Relaxed structures: amorphous SiO2/HfO2 with an oxide layer of 50% Sr and 50% Th

Each slab has the added oxide between SiO2 below and HfO2 above. Learned potentials melted, quenched and relaxed it. DFT then relaxed only its middle, for up to 12 steps.

A slab (Hf24O108Si24Sr4Th4), relaxed in r2SCAN:
164
Lattice="10.5 0 0 0 10.5 0 0 0 29" pbc="T T F"
O 1.267 0.123 5.006
O 0.49 7.967 5.111
O 6.557 0.323 5.201
O 2.345 2.781 5.178
O 9.202 10.196 5.247
O 3.813 0.568 5.318
O 9.549 5.747 5.499
Si 2.338 1.19 5.636
O 5.148 8.707 5.607
Si 0.176 9.542 5.579
O 1.743 5.409 5.664
O 7.135 4.186 5.824
O 4.388 4.452 5.892
Si 0.481 6.482 5.897
O 7.004 6.656 5.92
Si 5.132 10.328 5.864
Si 2.765 4.144 6.034
Si 7.849 10.387 6.132
Si 8.097 5.47 6.2
Si 6.256 7.944 6.539
Si 5.749 4.013 6.715
O 7.51 8.94 6.803
O 1.971 1.234 7.219
O 0.181 9.492 7.193
O 5.652 2.505 7.269
O 7.8 0.941 7.393
O 5.297 0.058 7.489
O 0.517 6.892 7.471
O 2.685 3.723 7.604
O 8.501 5.274 7.775
O 5.387 7.601 7.869
Si 6.307 1.23 8.041
O 5.978 4.854 8.105
Si 2.272 2.344 8.349
Si 0.326 8.301 8.261
Si 7.298 5.198 8.941
O 3.653 1.89 9.1
O 9.564 8.029 9.319
Si 5.933 7.754 9.403
O 1.143 2.479 9.514
O 1.107 9.141 9.468
O 6.805 1.159 9.594
O 6.999 6.585 9.688
O 6.804 9.083 9.682
O 7.416 4.051 10.072
O 9.083 10.381 10.289
O 4.637 7.848 10.379
Si 10.196 9.141 10.372
Si 7.416 10.354 10.4
Si 4.076 1.614 10.641
O 4.525 0.047 10.662
Sr 9.186 2.469 10.68
O 2.519 4.288 10.821
O 5.253 2.602 11.085
Si 1.687 2.954 11.121
Si 4.224 9.122 11.344
Si 6.417 3.706 11.483
O 2.752 1.756 11.553
O 2.696 8.938 11.709
O 5.625 5.022 11.889
O 0.08 8.941 11.92
O 7.178 0.02 11.973
O 0.407 2.941 12.023
O 7.535 3.046 12.396
Th 3.455 5.514 12.416
O 1.486 6.707 12.408
Si 1.465 8.277 12.546
O 5.173 9.022 12.64
Si 6.265 10.058 13.262
O 2.892 3.901 13.643
O 5.692 0.793 14.122
O 1.751 8.748 14.087
O 7.205 9.213 14.288
O 3.588 6.715 14.537
O 6.896 6.567 14.667
Sr 7.68 2.82 14.868
Si 7.748 7.85 15.117
Si 2.961 8.122 15.095
Th 3.576 2.493 15.174
O 5.519 3.785 15.174
O 9.346 7.854 15.168
O 4.185 9.119 15.309
Th 5.318 5.72 16.069
Sr 0.023 5.979 16.069
Sr 0.263 9.846 16.078
O 2.022 1.12 16.246
O 8.595 4.495 16.373
O 2.098 7.909 16.444
Th 5.831 10.233 16.386
O 7.79 0.886 16.498
O 3.287 4.309 16.558
O 7.175 8.188 16.634
O 4.489 1.513 17.012
Hf 2.779 0.906 18.149
O 6.607 5.887 18.092
O 4.046 6.39 18.101
O 4.053 9.615 18.121
O 9.494 2.634 18.207
O 9.229 6.425 18.202
O 9.306 9.732 18.185
O 6.883 2.805 18.305
Hf 8.233 4.437 18.294
O 1.415 6.19 18.267
O 1.49 9.743 18.258
O 1.876 2.792 18.417
Hf 8.182 1.093 18.53
Hf 2.743 4.637 18.475
Hf 2.771 8.008 18.523
O 6.728 9.862 18.517
Hf 8.105 8.092 18.587
O 4.357 4.338 19.622
O 4.334 1.15 19.695
Hf 0.319 2.717 19.791
Hf 5.472 6.197 19.762
Hf 0.109 6.271 19.849
Hf 0.193 9.793 19.846
Hf 5.642 2.745 19.869
O 9.615 4.496 19.865
Hf 5.271 9.81 19.873
O 4.294 7.988 20.02
O 9.594 0.987 20.073
O 9.544 8.059 20.101
O 1.622 0.946 20.207
O 6.844 7.837 20.162
O 1.596 7.983 20.218
O 6.876 1.073 20.302
O 6.828 4.538 20.303
O 1.6 4.559 20.286
O 0.463 2.749 21.925
O 5.709 2.755 21.93
O 5.706 6.249 21.915
O 0.454 6.253 21.928
O 0.456 9.743 21.93
O 5.709 9.744 21.923
O 2.987 2.747 22.123
O 8.235 2.751 22.118
O 2.98 6.248 22.117
O 8.233 6.251 22.127
O 2.984 9.747 22.118
O 8.234 9.752 22.131
Hf 1.871 0.997 22.409
Hf 7.122 1.001 22.414
Hf 1.87 4.498 22.408
Hf 7.119 4.501 22.408
Hf 1.866 7.998 22.412
Hf 7.121 8 22.409
Hf 4.455 2.748 23.513
Hf 9.706 2.751 23.507
Hf 4.457 6.248 23.5
Hf 9.704 6.25 23.516
Hf 4.455 9.745 23.506
Hf 9.707 9.749 23.517
O 0.5 1 23.88
O 3.308 0.996 23.936
O 5.748 0.998 23.881
O 8.56 1.007 23.942
O 0.499 4.501 23.88
O 3.308 4.499 23.934
O 5.749 4.505 23.881
O 8.557 4.498 23.937
O 0.498 8 23.89
O 3.308 7.998 23.933
O 5.748 7.995 23.876
O 8.556 8.001 23.942

A slab (Hf24O108Si24Sr4Th4), relaxed in r2SCAN:
164
Lattice="10.5 0 0 0 10.5 0 0 0 30" pbc="T T F"
O 7.506 3.908 5.394
O 5.923 6.235 5.584
O 10.264 2.8 5.672
Si 8.931 3.667 6.181
O 4.933 3.802 6.228
Si 6.281 4.722 6.156
O 3.517 6.931 6.213
O 5.306 8.948 6.226
O 1.143 0.468 6.302
O 2.437 2.69 6.308
Si 5.055 7.336 6.45
O 4.754 1.205 6.52
O 9.44 5.187 6.49
Si 0.943 2.064 6.587
O 1.452 8.335 6.708
Si 3.985 2.627 6.857
O 1.377 5.684 7.033
Si 2.263 7.018 7.216
Si 4.836 10.209 7.185
Si 1.723 9.815 7.287
O 8.547 2.899 7.563
O 6.855 5.044 7.645
O 3.308 9.922 7.612
Si 10.419 5.594 7.712
O 5.298 7.05 8.037
O 0.447 2.175 8.157
O 3.798 2.827 8.461
O 10.167 6.987 8.488
O 5.816 10.239 8.49
Si 6.586 6.3 8.629
Si 9.658 3 8.742
O 7.691 7.498 8.694
O 1.031 9.946 8.709
O 2.628 7.058 8.797
O 10.247 4.505 8.894
Si 0.249 8.545 9.197
O 9.328 9.307 9.371
Si 3.829 2.256 10.003
Si 8.115 8.454 9.953
O 8.965 2.555 10.094
Si 5.678 10.354 10.113
O 6.264 5.974 10.18
O 5.215 1.399 10.298
O 2.542 1.379 10.505
O 0.937 7.981 10.524
O 7.039 9.56 10.581
Sr 3.565 7.274 10.747
O 3.827 3.565 10.903
O 4.619 9.545 11.123
O 8.602 7.551 11.19
O 6.946 3.819 11.429
Si 8.455 3.173 11.514
Th 0.04 6.18 11.476
Si 6.39 5.33 11.69
O 2.204 5.409 11.885
Si 2.012 1.069 12.045
O 9.468 4.318 11.987
O 4.806 5.471 12.148
O 1.131 10.189 12.105
Si 3.485 4.467 12.193
O 8.37 1.863 12.427
Si 4.175 9.776 12.75
O 3.421 0.702 12.886
O 1.361 2.254 12.874
O 7.106 6.02 12.927
O 3.017 8.601 12.915
O 0.501 7.614 13.135
Si 1.383 8.981 13.201
Sr 7.472 8.393 13.256
O 3.606 3.778 13.619
O 5.409 9.665 13.742
Si 8.151 1.474 13.966
O 8.526 10.418 14.186
O 6.692 1.916 14.488
O 1.218 9.53 14.686
Sr 5.764 4.594 14.76
O 9.254 2.289 14.896
Th 2.067 2.73 15.069
O 4.906 6.691 15.522
Th 5.67 0.52 15.99
Si 9.253 3.351 16.131
Th 10.065 10.251 16.089
O 0.903 1.357 16.241
O 0.214 4.093 16.191
O 7.899 4.242 16.179
Sr 2.207 6.712 16.235
O 3.827 1.787 16.261
O 3.308 4.377 16.283
O 7.509 9.904 16.704
O 4.522 9.004 16.786
Si 5.153 7.445 16.88
O 0.492 8.489 17.207
O 6.06 2.495 17.37
O 9.194 2.607 17.617
O 6.627 7.426 17.565
Hf 4.125 3.298 17.706
O 4.133 7.002 18.129
Hf 7.377 3.854 18.217
O 1.507 5.603 18.233
O 2.179 2.877 18.346
Hf 0.418 3.913 18.441
O 5.583 4.768 18.364
O 5.603 0.102 18.459
O 9.111 4.995 18.521
O 9.385 10.401 18.485
Hf 7.312 9.158 18.574
O 2.198 10.478 18.574
Hf 3.946 9.225 18.838
Hf 0.476 9.003 19.118
O 8.789 7.99 19.165
O 2.42 8.193 19.566
O 4.151 2.438 19.701
O 7.463 2.472 19.78
Hf 5.499 6.303 19.78
O 5.631 8.32 19.751
Hf 2.213 1.429 19.883
O 0.284 2.409 19.883
Hf 9.179 1.214 19.978
Hf 2.025 6.305 20.01
Hf 9.198 6.283 20.041
Hf 5.735 1.292 20.062
O 7.293 5.453 20.375
O 0.332 7.464 20.386
O 7.437 10.423 20.426
O 3.946 0.012 20.513
O 0.402 4.982 20.456
O 3.835 5.426 20.471
O 0.387 10.486 20.561
O 2.126 1.133 22.145
O 5.627 1.137 22.145
O 9.127 1.131 22.147
O 2.125 6.38 22.13
O 5.623 6.384 22.129
O 9.129 6.38 22.133
O 2.126 3.85 22.33
O 5.628 3.855 22.332
O 9.13 3.851 22.328
O 2.126 9.105 22.337
O 5.628 9.109 22.34
O 9.126 9.105 22.337
Hf 0.378 4.967 22.611
Hf 3.876 4.966 22.611
Hf 7.38 4.967 22.609
Hf 0.376 10.219 22.628
Hf 3.876 10.219 22.628
Hf 7.378 10.221 22.63
Hf 2.127 2.382 23.728
Hf 5.628 2.385 23.727
Hf 9.129 2.385 23.727
Hf 2.125 7.626 23.719
Hf 5.626 7.627 23.719
Hf 9.126 7.628 23.72
O 0.38 1.085 24.104
O 3.878 1.085 24.103
O 7.378 1.087 24.105
O 0.377 3.529 24.146
O 3.876 3.528 24.144
O 7.38 3.53 24.142
O 0.38 6.331 24.088
O 3.875 6.33 24.087
O 7.375 6.332 24.082
O 0.374 8.773 24.15
O 3.875 8.771 24.148
O 7.377 8.773 24.152

A slab (Hf24O108Si24Sr4Th4), relaxed in r2SCAN:
164
Lattice="10.5 0 0 0 10.5 0 0 0 29" pbc="T T F"
O 0.204 5.249 5.139
O 2.096 7.242 5.273
O 9.776 2.42 5.394
O 7.091 1.838 5.54
O 10 7.893 5.495
O 7.37 8.236 5.478
O 4.869 7.239 5.608
O 8.949 10.359 5.603
Si 0.604 6.722 5.76
Si 8.625 1.405 6.026
Si 10.411 3.842 5.976
O 4.255 3.054 6.144
Si 3.409 7.758 6.117
Si 8.78 8.806 6.076
O 3.461 9.398 6.142
Si 6.324 7.329 6.33
Si 5.748 2.313 6.427
O 7.015 5.874 6.519
O 1.421 3.504 6.559
O 5.224 0.851 6.948
O 9.135 4.276 6.889
O 2.651 1.291 7.135
Si 2.862 2.906 7.066
Si 3.783 0.12 7.173
O 6.499 3.457 7.299
Si 7.624 4.631 7.343
O 0.657 6.54 7.377
O 3.221 7.095 7.595
O 8.755 1.414 7.669
O 8.639 8.682 7.725
O 6.136 8.044 7.794
Si 1.826 6.92 8.419
O 3.176 3.6 8.524
O 3.758 9.966 8.634
Si 7.291 8.768 8.684
O 7.843 4.937 8.907
O 7.026 10.352 8.932
O 1.536 8.388 9.022
Si 8.032 1.121 9.066
O 2.086 5.824 9.601
O 7.221 2.378 9.654
Si 2.564 9.485 9.712
Si 2.484 4.233 9.838
O 9.323 0.81 9.938
O 1.562 0.256 10.069
O 7.808 8.209 10.122
O 1.087 3.511 10.207
Si 7.606 3.891 10.162
Si 0.113 0.423 10.782
O 9.012 3.69 10.953
O 3.586 4.092 10.999
O 6.339 4.445 10.994
O 3.177 8.809 11.013
O 10.194 9.447 11.324
Si 0.018 3.304 11.433
Si 8.81 8.54 11.433
O 0.221 1.689 11.842
Si 4.93 4.554 11.841
Sr 5.364 8.811 12.113
O 9.274 7.208 12.196
O 4.637 6.039 12.333
Sr 2.384 6.933 12.483
O 7.817 9.204 12.517
O 0.402 4.297 12.631
O 4.624 0.727 12.692
O 5.128 3.396 13.017
Si 5.572 1.829 13.421
O 7.134 1.87 13.579
Hf 8.21 7.675 13.966
O 3.478 8.695 13.958
O 6.258 7.811 14.128
Th 2.811 0.344 14.214
O 8.248 5.654 14.154
Hf 10.193 4.896 14.41
O 2.495 2.473 14.941
O 10.412 7.07 14.911
O 4.95 1.55 14.993
O 1.638 5 15.137
O 9.316 3.435 15.153
Th 6.617 4.356 15.164
O 4.263 4.722 15.243
O 8.914 9.062 15.307
O 0.997 9.617 15.428
Sr 8.598 1.136 15.458
Si 2.859 3.967 15.579
Th 4.815 7.867 15.818
Si 10.356 8.465 15.757
O 3.798 10.226 16.163
Si 5.191 0.623 16.328
O 6.877 2.599 16.342
O 6.454 6.294 16.305
O 6.319 9.958 16.252
O 2.768 3.903 17.233
O 0.035 8.15 17.375
O 3.08 7.925 17.501
Sr 1.512 6.081 17.557
O 0.186 1.143 17.884
O 5.332 1.175 17.853
Th 1.726 9.788 17.888
O 0.182 4.212 17.984
O 8.023 4.544 17.968
O 7.966 0.908 18.053
O 2.794 1.172 18.055
O 5.542 4.447 18.086
O 5.542 8.014 18.084
O 8.03 7.961 18.052
Hf 6.904 2.805 18.349
Hf 1.481 2.712 18.367
Hf 6.871 6.213 18.355
Hf 6.955 9.653 18.418
O 3.096 6.097 19.431
Hf 9.448 0.966 19.53
Hf 9.47 4.528 19.519
Hf 4.11 7.837 19.495
Hf 9.499 7.929 19.528
Hf 4.148 1.039 19.587
Hf 4.218 4.473 19.569
O 3.184 9.655 19.641
O 8.375 2.745 19.758
O 3.021 2.873 19.791
O 8.303 6.236 19.834
O 0.381 9.66 19.845
O 0.302 6.322 19.869
O 8.38 9.694 19.858
O 5.671 9.904 19.948
O 5.594 2.635 19.985
O 5.584 6.25 19.999
O 0.36 2.661 20.052
O 4.466 0.98 21.642
O 9.718 0.981 21.641
O 4.466 4.48 21.643
O 9.717 4.479 21.638
O 4.467 7.979 21.64
O 9.716 7.986 21.64
O 1.745 0.984 21.835
O 6.995 0.978 21.84
O 1.745 4.483 21.837
O 6.993 4.477 21.837
O 1.744 7.985 21.832
O 6.994 7.981 21.838
Hf 0.631 2.733 22.123
Hf 5.879 2.727 22.127
Hf 0.631 6.235 22.12
Hf 5.88 6.229 22.125
Hf 0.628 9.735 22.121
Hf 5.88 9.73 22.126
Hf 3.214 0.981 23.227
Hf 8.468 0.979 23.229
Hf 3.216 4.482 23.228
Hf 8.467 4.479 23.224
Hf 3.214 7.983 23.224
Hf 8.467 7.982 23.226
O 4.511 2.73 23.6
O 9.762 2.733 23.597
O 2.071 6.235 23.647
O 4.513 6.234 23.6
O 7.322 6.229 23.649
O 9.763 6.234 23.594
O 4.505 9.73 23.594
O 9.758 9.735 23.596
O 2.069 2.734 23.652
O 7.32 2.73 23.654
O 2.064 9.734 23.651
O 7.316 9.73 23.659

A slab (Hf24O108Si24Sr4Th4), relaxed in r2SCAN:
164
Lattice="10.5 0 0 0 10.5 0 0 0 29" pbc="T T F"
O 7.592 0.254 5.108
O 5.003 0.852 5.099
O 8.409 8.034 5.113
O 10.147 10.115 5.334
O 2.281 0.068 5.385
O 4.732 4.597 5.548
O 7.334 5.437 5.486
Si 8.635 9.6 5.636
O 6.743 2.852 5.654
Si 6.46 1.243 5.769
O 2.041 4.934 5.822
Si 3.574 0.929 5.897
O 3.147 2.494 5.852
O 9.927 5.965 5.919
Si 8.407 6.592 5.944
Si 6.264 4.363 6.104
Si 3.355 4.049 6.237
Si 0.918 10.482 6.283
Si 0.693 5.272 6.69
O 0.814 1.424 7.005
O 8.428 9.501 7.245
O 3.861 0.274 7.373
O 6.341 0.931 7.361
O 0.218 3.897 7.354
O 7.872 6.981 7.436
O 0.94 9.397 7.487
O 5.873 8.886 7.552
O 6.105 4.55 7.735
O 3.555 4.084 7.862
O 1.153 6.205 7.917
Si 7.405 8.448 7.941
Si 5.293 10.36 8.013
Si 0.314 2.493 8.095
O 9.287 2.164 8.489
Si 4.897 4.13 8.776
Si 0.989 9.19 9.085
O 1.312 2.574 9.319
Si 0.953 6.253 9.517
O 7.881 8.509 9.492
O 2.507 9.377 9.564
O 4.932 10.445 9.603
O 5.267 2.889 9.722
O 0.463 7.783 9.702
O 10.29 10.112 9.689
O 4.795 5.419 9.765
Si 8.728 1.968 10.027
O 7.947 0.502 10.13
O 10.335 5.258 10.091
Sr 7.949 5.755 10.105
O 7.641 3.16 10.301
O 2.348 5.974 10.27
Si 8.858 9.64 10.275
Si 3.604 10.005 10.576
Si 3.667 5.36 11.012
Si 6.188 3.003 11.105
O 9.741 2.068 11.257
Th 1.091 3.517 11.336
O 3.452 3.806 11.386
O 2.726 0.564 11.467
O 4.389 9.079 11.605
O 6.875 7.084 11.79
O 8.819 9.125 11.779
O 6.066 1.714 12.036
O 6.255 4.448 11.951
O 4.353 6.218 12.194
Th 6.37 9.826 12.282
Si 5.934 6.026 12.531
O 1.919 5.203 12.781
Si 2.111 0.602 13.025
O 1.436 2.086 13.119
O 10.07 4.319 13.228
O 0.967 9.963 13.399
Si 0.726 5.274 13.833
Sr 9.522 2.1 13.972
Th 9.651 8.694 14.024
O 3.248 0.576 14.14
Sr 3.662 3.196 14.057
O 6.148 6.144 14.112
O 8.201 10.402 14.104
O 0.232 6.767 14.192
O 5.739 9.438 14.208
O 1.481 4.488 15.136
O 5.412 2.11 15.469
Sr 2.542 9.204 15.493
Th 6.616 0.108 15.899
O 8.069 2.16 15.936
Hf 6.048 6.784 15.971
O 10.402 8.93 16.136
O 4.819 4.901 16.152
O 7.632 8.138 16.23
O 4.534 8.018 16.314
O 7.526 5.171 16.41
O 0.078 2.596 16.485
Si 0.847 4.002 16.537
Hf 6.397 3.327 16.587
O 10.263 5.186 16.891
Si 8.757 5.179 17.494
O 2.12 3.921 17.603
Hf 9.245 8.539 17.697
Hf 9.098 1.825 17.832
O 5.612 9.983 17.848
O 8.487 10.371 17.756
O 2.772 9.944 17.875
O 6.876 1.809 17.957
Hf 3.94 5.128 17.973
O 2.774 6.836 18.078
O 5.504 6.585 18.214
O 8.522 3.76 18.265
O 8.602 6.597 18.281
O 5.399 3.815 18.398
Hf 4.242 8.523 18.365
O 0.419 1.583 18.962
O 0.373 8.464 18.991
Hf 1.736 10.448 19.46
Hf 6.699 10.488 19.543
Hf 1.564 3.35 19.613
O 0.51 5.073 19.644
Hf 1.457 6.857 19.59
Hf 6.76 3.067 19.693
Hf 6.952 6.981 19.655
O 3.103 4.862 19.938
O 5.587 8.586 19.902
O 8.156 8.63 19.854
O 2.736 1.594 20.034
O 8.282 1.571 19.972
O 7.444 5.075 20.133
O 2.823 8.577 20.057
O 5.637 1.483 20.204
O 1.744 3.313 21.682
O 6.993 3.316 21.693
O 1.741 6.817 21.686
O 6.989 6.819 21.699
O 1.74 10.308 21.682
O 6.987 10.312 21.695
O 4.273 3.312 21.883
O 9.52 3.314 21.887
O 4.271 6.812 21.88
O 9.518 6.814 21.887
O 4.269 10.31 21.889
O 9.516 10.309 21.891
Hf 3.159 1.561 22.166
Hf 8.408 1.562 22.177
Hf 3.157 5.061 22.165
Hf 8.405 5.062 22.18
Hf 3.154 8.56 22.168
Hf 8.402 8.562 22.182
Hf 0.498 3.31 23.271
Hf 5.742 3.311 23.277
Hf 0.492 6.811 23.273
Hf 5.737 6.811 23.28
Hf 0.496 10.308 23.272
Hf 5.741 10.31 23.28
O 1.791 1.558 23.636
O 7.038 1.563 23.648
O 1.791 5.057 23.639
O 1.791 8.563 23.646
O 4.596 1.562 23.699
O 9.851 1.562 23.7
O 4.594 5.064 23.697
O 7.037 5.059 23.654
O 9.85 5.064 23.701
O 4.594 8.558 23.699
O 7.037 8.566 23.66
O 9.848 8.559 23.704

A slab (Hf24O108Si24Sr4Th4), relaxed in r2SCAN:
164
Lattice="10.5 0 0 0 10.5 0 0 0 30" pbc="T T F"
O 1.678 7.81 5.459
O 2.26 10.498 5.691
O 1.025 2.388 5.901
O 9.948 6.637 5.924
O 1.518 5.007 5.956
O 4.038 8.484 6.111
O 7.526 5.428 6.23
Si 1.042 6.544 6.24
Si 2.509 8.99 6.217
Si 2.102 1.363 6.566
O 3.497 2.172 6.556
O 5.747 3.474 6.631
O 9.637 4.157 6.649
O 5.216 6.1 6.591
O 5.687 0.768 6.716
Si 0.705 3.779 6.676
Si 9.001 5.64 6.778
Si 6.244 4.941 7.077
Si 4.938 7.596 7.119
Si 4.978 2.168 7.171
O 6.199 8.6 7.391
O 1.365 6.654 7.839
O 2.074 9.091 7.769
Si 6.011 10.142 7.858
O 1.629 1.094 8.115
O 0.963 3.523 8.278
O 8.922 6.267 8.27
O 7.383 0.137 8.525
O 4.189 7.248 8.487
O 9.574 1.588 8.575
O 6.573 4.87 8.684
O 4.911 2.234 8.814
Si 1.471 7.997 8.764
Si 0.591 2.062 8.918
O 4.709 10.22 8.883
O 10.448 8.305 9.191
Si 8.236 1.189 9.393
Si 6.06 3.384 9.488
Si 9.309 7.192 9.51
O 7.439 2.566 9.693
Si 3.681 6.811 9.915
O 8.019 8.064 9.888
O 3.362 5.228 10.025
O 2.312 7.66 10.101
O 0.71 2.181 10.509
Si 4.925 10.384 10.587
O 8.424 0.214 10.69
O 9.791 6.296 10.734
O 5.43 3.892 10.884
Si 7.753 9.215 10.952
O 6.138 9.337 11.007
O 4.761 7.11 11.081
Si 3.93 4.344 11.269
O 3.554 9.877 11.334
O 5.472 1.146 11.418
O 2.912 3.14 11.511
Si 1.313 3.074 11.705
O 0.652 4.52 11.978
Si 9.919 5.627 12.194
O 8.216 8.914 12.467
O 1.184 9.521 12.547
O 3.975 5.24 12.645
Si 4.468 6.801 12.645
O 8.556 4.946 12.679
Si 2.762 9.416 12.669
O 9.106 1.03 13.06
O 1.076 2.269 13.073
O 3.26 7.855 13.077
Th 6.871 0.518 13.302
O 10.492 6.674 13.304
Si 10.218 1.842 13.841
O 5.544 7.121 13.772
Th 10.047 8.896 13.914
O 3.26 10.08 14.102
O 6.662 2.295 14.469
Th 7.464 4.446 14.641
O 9.616 3.103 14.663
O 0.33 0.825 14.973
Sr 1.07 4.941 15.004
O 5.92 9.788 14.982
Hf 4.467 8.405 15.056
O 8.451 9.922 15.189
O 8.931 5.801 15.624
O 1.072 8.886 15.664
Hf 2.112 0.292 15.84
O 5.633 4.875 15.833
O 3.257 6.849 15.862
O 2.975 2.008 16.067
O 5.659 7.88 16.732
Hf 7.391 9.303 16.727
O 3.419 9.431 16.693
Sr 5.412 2.319 16.772
Th 9.526 2.017 16.886
O 7.77 3.428 16.938
O 0.53 6.443 16.872
O 0.689 3.489 16.957
Si 9.393 6.375 17.064
Hf 1.927 7.807 17.139
Hf 4.816 5.851 17.33
O 8.618 7.794 17.289
O 6.032 0.081 17.663
O 0.985 0.7 17.67
O 3.516 4.415 17.691
Hf 2.352 2.872 17.886
O 8.634 0.044 17.998
O 9.119 5.489 18.371
O 3.578 7.27 18.444
Hf 4.731 9.05 18.365
O 3.844 1.674 18.582
O 6.216 5.412 18.738
O 0.655 8.48 18.776
O 9.446 2.689 19.05
Hf 7.669 4.009 18.967
O 6.74 2.276 19.249
O 6.492 8.785 19.281
Hf 10.48 10.232 19.277
O 3.229 9.607 19.443
Hf 6.98 0.351 19.652
O 1.665 2.565 19.815
Sr 8.048 7.233 20.055
Hf 3.232 0.909 20.241
Hf 0.087 3.817 20.323
Sr 2.205 7.563 20.52
O 8.753 10.247 20.548
O 1.368 0.017 20.709
O 5.173 0.294 20.684
O 8.673 4.753 20.697
O 1.383 5.224 20.675
O 3.357 3.586 22.344
O 6.859 3.586 22.346
O 10.36 3.587 22.347
O 3.359 8.836 22.333
O 6.856 8.838 22.334
O 10.359 8.841 22.332
O 3.358 0.862 22.528
O 6.858 0.863 22.531
O 10.358 0.867 22.529
O 3.359 6.11 22.539
O 6.86 6.11 22.537
O 10.359 6.113 22.527
Hf 1.608 4.995 22.828
Hf 5.109 4.996 22.829
Hf 8.609 4.995 22.829
Hf 1.608 10.248 22.815
Hf 5.107 10.246 22.814
Hf 8.608 10.249 22.814
Hf 3.359 2.328 23.924
Hf 6.859 2.328 23.926
Hf 10.359 2.329 23.927
Hf 3.359 7.584 23.92
Hf 6.86 7.585 23.92
Hf 10.359 7.583 23.914
O 1.608 1.179 24.346
O 5.107 1.179 24.344
O 8.608 1.179 24.348
O 1.61 3.622 24.3
O 5.107 3.621 24.298
O 8.607 3.621 24.302
O 1.604 6.434 24.349
O 8.612 6.435 24.349
O 1.607 8.874 24.286
O 5.107 8.875 24.287
O 8.605 8.874 24.283
O 5.109 6.435 24.352

A slab (Hf24O108Si24Sr4Th4), relaxed in r2SCAN:
164
Lattice="10.5 0 0 0 10.5 0 0 0 30" pbc="T T F"
O 0.426 2.668 5.492
O 3.056 2.138 5.614
O 5.72 2.302 5.557
O 8.345 2.953 5.644
O 6.562 4.777 6.122
Si 6.883 3.196 6.252
Si 4.426 1.811 6.405
Si 1.737 2.535 6.448
Si 9.728 3.36 6.352
O 4.343 6.039 6.447
O 10.031 4.957 6.478
O 3.531 8.483 6.525
O 1.696 6.511 6.626
O 4.562 0.267 6.781
Si 3.181 6.99 7.027
O 1.871 3.975 7.216
Si 5.746 5.693 7.171
Si 0.891 5.282 7.317
O 1.403 1.349 7.524
Si 4.098 9.515 7.648
O 6.633 6.939 7.659
O 4.299 2.592 7.828
O 6.863 2.815 7.847
O 9.836 2.84 7.907
O 9.449 0.381 8.382
Si 0.095 1.511 8.479
O 5.412 4.876 8.533
O 5.341 8.984 8.537
Si 5.512 3.273 8.647
O 3.284 7.019 8.661
O 7.892 8.933 8.709
O 2.936 9.624 8.799
O 0.522 5.616 8.856
Si 6.588 8.017 8.863
Si 2.78 8.246 9.633
Si 8.54 10.157 9.562
O 0.651 1.681 9.997
O 1.262 7.906 10.003
O 7.599 0.886 10.148
O 5.514 2.629 10.1
Si 0.393 6.522 10.164
O 9.343 6.961 10.345
O 6.341 7.282 10.271
Si 6.325 1.511 10.931
O 3.717 8.594 10.913
O 9.084 9.474 10.955
O 5.396 0.253 11.308
O 2.804 0.555 11.299
Si 1.576 1.646 11.359
O 0.896 5.754 11.481
O 2.288 3.102 11.584
Si 9.18 7.964 11.641
Si 3.983 10.036 11.637
Si 6.42 6.757 11.794
O 6.538 5.127 11.907
O 6.799 2.442 12.207
O 7.775 7.47 12.397
O 0.676 1.242 12.595
O 10.396 7.716 12.628
O 5.128 7.184 12.662
O 4.525 3.617 12.912
Si 2.877 3.833 12.932
Si 6.119 3.845 12.872
Sr 9.173 2.278 13.035
O 2.7 5.426 13.02
Si 1.263 6.487 12.952
O 2.315 7.791 13.228
O 4.078 9.585 13.215
Si 3.924 7.932 13.491
O 2.313 3.159 14.284
O 6.704 4.056 14.341
O 0.631 6.055 14.392
Sr 1.982 0.546 14.57
O 8.6 0.683 14.631
Sr 8.47 6.276 15.036
O 4.195 7.561 15.024
O 9.465 3.468 15.079
O 10.449 9.17 15.22
O 7.809 8.754 15.479
Si 9.005 9.876 15.531
Sr 4.61 5.101 15.572
Th 1.464 7.693 16.08
Th 0.873 3.872 16.175
O 2.79 9.551 16.353
Th 7.994 2.246 16.479
O 2.07 1.778 16.632
O 2.531 5.662 16.643
O 6.342 6.453 16.596
Th 5.743 8.721 16.581
O 10.075 5.957 16.741
O 6.174 0.784 16.79
O 9.17 0.13 16.978
O 9.966 2.643 17.625
Hf 2.688 0.468 17.996
O 7.408 4.041 18.153
O 4.462 7.138 18.306
O 7.115 9.214 18.314
O 0.952 9.815 18.339
O 4.505 4.56 18.368
O 1.186 7.214 18.362
O 4.478 9.727 18.383
O 1.076 4.612 18.537
Hf 6.25 5.843 18.612
O 7.921 1.44 18.733
Hf 2.836 5.812 18.74
Hf 9.94 6.021 18.75
O 8.074 6.725 18.659
Hf 9.994 0.777 18.785
O 4.182 1.719 18.838
Hf 6.026 0.608 18.875
O 1.427 1.619 19.267
Hf 7.901 3.141 19.971
Hf 0.789 3.29 20.05
Hf 4.585 3.309 19.998
Hf 4.429 8.441 20.012
Hf 7.89 8.354 19.975
Hf 1.073 8.587 19.977
O 6.155 7.258 20.199
O 9.863 7.446 20.178
O 6.18 2.092 20.338
O 9.597 4.646 20.303
O 2.75 7.216 20.262
O 9.625 9.91 20.313
O 9.663 2.136 20.357
O 2.75 4.352 20.396
O 6.214 4.612 20.417
O 2.737 9.812 20.416
O 6.141 9.826 20.509
O 0.935 3.461 22.109
O 4.437 3.462 22.106
O 7.945 3.459 22.109
O 0.934 8.713 22.098
O 4.436 8.714 22.099
O 7.94 8.708 22.101
O 0.934 0.74 22.293
O 4.439 0.74 22.295
O 7.938 0.736 22.29
O 0.933 5.987 22.301
O 4.434 5.986 22.302
O 7.937 5.986 22.302
Hf 2.683 4.872 22.592
Hf 6.185 4.874 22.593
Hf 9.685 4.869 22.596
Hf 2.685 10.125 22.579
Hf 6.187 10.123 22.583
Hf 9.686 10.119 22.579
Hf 0.935 2.204 23.689
Hf 4.438 2.208 23.688
Hf 7.938 2.201 23.688
Hf 0.934 7.461 23.685
Hf 4.433 7.462 23.685
Hf 7.936 7.459 23.688
O 2.685 1.058 24.108
O 6.19 1.058 24.111
O 9.684 1.053 24.109
O 2.687 3.499 24.063
O 6.185 3.5 24.063
O 9.686 3.496 24.071
O 2.683 6.312 24.116
O 6.185 6.314 24.115
O 9.683 6.31 24.118
O 2.682 8.753 24.051
O 6.182 8.754 24.057
O 9.685 8.751 24.057
